Relaxed surfaces of Pd2Te3 (R-3m)

Miller indices refer to the conventional cell with roughly a = 4.1 Å, c = 50.6 Å. A slab's termination, or an adsorbate's site, needn't be the most stable one. Unless it was free, the lattice is the bulk crystal's, which may come from another functional.

A (0001) slab (4 Pd and 6 Te atoms), relaxed in RPBE with the first 5 atoms held:
10
Lattice="4.0359 0 0 -2.018 3.4952 0 0 0 28.5617" pbc="T T F"
Te 0 0 5.594
Pd 0 2.33 7.013
Te 2.018 1.165 8.406
Te 0 0 11.074
Pd 0 2.33 12.453
Te 2.018 1.165 13.9
Te 0 0 16.471
Pd 0 2.33 17.766
Pd 2.018 1.165 19.217
Te 0 0 20.441

A (0001) slab with O added as an adsorbate (1 O, 12 Pd and 18 Te atoms), relaxed in RPBE with the first 15 atoms held:
31
Lattice="0 6.9905 0 -6.0539 3.4952 0 0 0 28.5617" pbc="T T F"
Te 0 0 5.791
Te -2.018 3.495 5.791
Te -4.036 6.99 5.791
Pd -2.018 1.165 7.012
Pd -4.036 4.66 7.012
Pd 0 4.66 7.012
Pd -4.036 2.33 8.458
Pd 0 2.33 8.458
Pd -2.018 5.825 8.458
Te 0 0 9.766
Te -2.018 3.495 9.766
Te -4.036 6.99 9.766
Te -2.018 1.165 12.204
Te -4.036 4.66 12.204
Te 0 4.66 12.204
Pd -0.015 2.321 13.641
Pd -2.033 5.828 13.651
Pd -4.041 9.307 13.651
Te -4.051 6.982 15.024
Te -2.037 3.432 15.09
Te -0.064 7.006 15.09
Te -1.892 1.238 17.459
Te -3.942 4.608 17.923
Te -6.052 8.263 17.923
Pd -0.021 2.318 19.124
Pd -2.035 5.973 19.209
Pd -3.916 9.232 19.209
Te -4.095 6.956 20.589
Te -0.309 0.225 20.797
Te -1.978 3.115 20.797
O -1.575 1.421 21.918

A (0001) slab with O added as an adsorbate (1 O, 12 Pd and 18 Te atoms), relaxed in RPBE with the first 15 atoms held:
31
Lattice="0 6.9905 0 -6.0539 3.4952 0 0 0 28.5617" pbc="T T F"
Te 0 0 5.594
Te -2.018 3.495 5.594
Te -4.036 6.99 5.594
Pd -4.036 2.33 7.013
Pd 0 2.33 7.013
Pd -2.018 5.825 7.013
Te -2.018 1.165 8.406
Te -4.036 4.66 8.406
Te 0 4.66 8.406
Te 0 0 11.074
Te -2.018 3.495 11.074
Te -4.036 6.99 11.074
Pd -4.036 2.33 12.453
Pd 0 2.33 12.453
Pd -2.018 5.825 12.453
Te -2.023 1.168 13.887
Te -4.031 4.663 13.887
Te 0 4.655 13.887
Te -2.022 3.499 16.7
Te -4.042 6.992 16.7
Te -0.002 0.001 16.756
Pd -4.033 2.328 17.981
Pd -0.006 2.338 17.981
Pd -2.027 5.827 17.981
Pd -2.053 1.185 19.472
Pd -0.004 4.628 19.468
Pd -4.009 4.68 19.468
Te -0.005 0.003 20.594
Te -2.021 3.498 20.737
Te -4.04 6.992 20.737
O -0.002 0.001 22.434

A (0001) slab (12 Pd and 18 Te atoms), relaxed in RPBE with the first 15 atoms held:
30
Lattice="0 6.9905 0 -6.0539 3.4952 0 0 0 28.5617" pbc="T T F"
Te 0 0 5.791
Te -2.018 3.495 5.791
Te -4.036 6.99 5.791
Pd -2.018 1.165 7.012
Pd -4.036 4.66 7.012
Pd 0 4.66 7.012
Pd -4.036 2.33 8.458
Pd 0 2.33 8.458
Pd -2.018 5.825 8.458
Te 0 0 9.766
Te -2.018 3.495 9.766
Te -4.036 6.99 9.766
Te -2.018 1.165 12.204
Te -4.036 4.66 12.204
Te 0 4.66 12.204
Pd -4.036 2.331 13.655
Pd -6.053 5.826 13.654
Pd -2.017 5.825 13.655
Te 0 0.001 15.06
Te -2.017 3.495 15.06
Te -4.036 6.99 15.06
Te -1.98 1.187 17.735
Te -3.996 4.683 17.732
Te -6.015 8.179 17.732
Pd -3.998 2.352 19.127
Pd -6.016 5.847 19.127
Pd -1.98 5.848 19.127
Te -6.017 3.517 20.554
Te -1.981 3.517 20.554
Te -3.998 7.012 20.553

A (0001) slab with CO added as an adsorbate (1 C, 1 O, 12 Pd and 18 Te atoms), relaxed in RPBE with the first 15 atoms held:
32
Lattice="0 6.9905 0 -6.0539 3.4952 0 0 0 28.5617" pbc="T T F"
Te 0 0 5.594
Te -2.018 3.495 5.594
Te -4.036 6.99 5.594
Pd -4.036 2.33 7.013
Pd 0 2.33 7.013
Pd -2.018 5.825 7.013
Te -2.018 1.165 8.406
Te -4.036 4.66 8.406
Te 0 4.66 8.406
Te 0 0 11.074
Te -2.018 3.495 11.074
Te -4.036 6.99 11.074
Pd -4.036 2.33 12.453
Pd 0 2.33 12.453
Pd -2.018 5.825 12.453
Te -2.018 1.165 13.887
Te -4.036 4.66 13.887
Te 0 4.66 13.887
Te -2.018 3.494 16.622
Te -4.036 6.989 16.621
Te 0 6.989 16.606
Pd 0 2.323 17.89
Pd -2.013 5.827 17.891
Pd -4.041 9.322 17.891
Pd -2.023 1.168 19.366
Pd -4.03 4.662 19.366
Pd -0.001 4.651 19.366
Te -2.019 3.494 20.607
Te -4.036 6.989 20.606
Te 0 6.988 20.587
O -0.072 2.41 24.881
C -5.94 4.836 25.229

A (0001) slab with CO added as an adsorbate (1 C, 1 O, 12 Pd and 18 Te atoms), relaxed in RPBE with the first 15 atoms held:
32
Lattice="0 6.9905 0 -6.0539 3.4952 0 0 0 28.5617" pbc="T T F"
Te 0 0 5.791
Te -2.018 3.495 5.791
Te -4.036 6.99 5.791
Pd -2.018 1.165 7.012
Pd -4.036 4.66 7.012
Pd 0 4.66 7.012
Pd -4.036 2.33 8.458
Pd 0 2.33 8.458
Pd -2.018 5.825 8.458
Te 0 0 9.766
Te -2.018 3.495 9.766
Te -4.036 6.99 9.766
Te -2.018 1.165 12.204
Te -4.036 4.66 12.204
Te 0 4.66 12.204
Pd -4.036 2.33 13.654
Pd 0 2.33 13.654
Pd -2.018 5.825 13.654
Te 0 0 15.059
Te -2.018 3.495 15.059
Te -4.036 6.99 15.059
Te -2.018 1.165 17.735
Te -4.036 4.66 17.735
Te 0 4.66 17.736
Pd -4.036 2.33 19.131
Pd 0 2.33 19.13
Pd -2.018 5.825 19.131
Te 0 0 20.557
Te -2.018 3.495 20.556
Te -4.036 6.99 20.556
O -0.045 4.373 25.116
C -6.049 6.729 25.147

A (0001) slab with CO added as an adsorbate (1 C, 1 O, 12 Pd and 18 Te atoms), relaxed in RPBE with the first 15 atoms held:
32
Lattice="0 6.9905 0 -6.0539 3.4952 0 0 0 28.5617" pbc="T T F"
Te 0 0 5.594
Te -2.018 3.495 5.594
Te -4.036 6.99 5.594
Pd -4.036 2.33 7.013
Pd 0 2.33 7.013
Pd -2.018 5.825 7.013
Te -2.018 1.165 8.406
Te -4.036 4.66 8.406
Te 0 4.66 8.406
Te 0 0 11.074
Te -2.018 3.495 11.074
Te -4.036 6.99 11.074
Pd -4.036 2.33 12.453
Pd 0 2.33 12.453
Pd -2.018 5.825 12.453
Te -4.039 4.661 13.859
Te -6.05 8.16 13.896
Te -2.02 8.151 13.895
Te -0.11 6.862 16.585
Te -3.977 7.158 16.576
Te -1.548 3.223 17.227
Pd -4.077 2.419 17.988
Pd -2.12 5.816 17.979
Pd -5.45 5.487 18.151
Pd -1.995 1.303 19.363
Pd -0.122 4.574 19.369
Te -3.473 4.342 19.791
Te -0.784 6.619 20.989
Te -4.105 7.855 20.979
Pd -5.452 5.48 21.19
C -0.199 2.46 22.903
O -0.588 2.692 23.962
